Relaxed crystal structures

AgIr2O6 (P-31m), relaxed in r2SCAN:
{"group": "P-31m", "cell": {"a": 5.226, "c": 4.605}, "sites": [["Ag", "1a", 0, 0, 0], ["Ir", "2d", "1/3", "2/3", 0.5], ["O", "6k", 0.3734, 0, 0.2745]]}

PdAs2O6 (P-31m), relaxed in r2SCAN:
{"group": "P-31m", "cell": {"a": 4.842, "c": 4.688}, "sites": [["Pd", "1a", 0, 0, 0], ["As", "2d", "1/3", "2/3", 0.5], ["O", "6k", 0.3719, 0, 0.2838]]}

NaRe2O6 (Fm-3m), relaxed in r2SCAN:
{"group": "Fm-3m", "cell": {"a": 7.583}, "sites": [["Na", "4a", 0, 0, 0], ["Re", "8c", 0.25, 0.25, 0.25], ["O", "24d", 0, 0.25, 0.25]]}

NaRe2O6 (Fm-3m), relaxed in PBEsol:
{"group": "Fm-3m", "cell": {"a": 7.581}, "sites": [["Na", "4a", 0, 0, 0], ["Re", "8c", 0.25, 0.25, 0.25], ["O", "24d", 0, 0.25, 0.25]]}

NaRe2O6 (P4/mmm), relaxed in r2SCAN:
{"group": "P4/mmm", "cell": {"a": 3.789, "c": 7.598}, "sites": [["Na", "1a", 0, 0, 0], ["Re", "2h", 0.5, 0.5, 0.2563], ["O", "1c", 0.5, 0.5, 0], ["O", "1d", 0.5, 0.5, 0.5], ["O", "4i", 0, 0.5, 0.2487]]}

FeSb2O6 (P42/mnm), relaxed in r2SCAN:
{"group": "P4_2/mnm", "cell": {"a": 4.685, "c": 9.411}, "sites": [["Fe", "2a", 0, 0, 0], ["Sb", "4e", 0, 0, 0.3324], ["O", "4f", 0.3099, 0.3099, 0], ["O", "8j", 0.3022, 0.3022, 0.3283]]}

FeSb2O6 (P42/mnm), relaxed in HSE06:
{"group": "P4_2/mnm", "cell": {"a": 4.682, "c": 9.339}, "sites": [["Fe", "2a", 0, 0, 0], ["Sb", "4e", 0, 0, 0.3321], ["O", "4f", 0.3128, 0.3128, 0], ["O", "8j", 0.2996, 0.2996, 0.3249]]}

Fe2TeO6 (P42/mnm), relaxed in r2SCAN:
{"group": "P4_2/mnm", "cell": {"a": 4.614, "c": 9.094}, "sites": [["Fe", "4e", 0, 0, 0.3349], ["Te", "2a", 0, 0, 0], ["O", "4f", 0.2964, 0.2964, 0], ["O", "8j", 0.307, 0.307, 0.339]]}
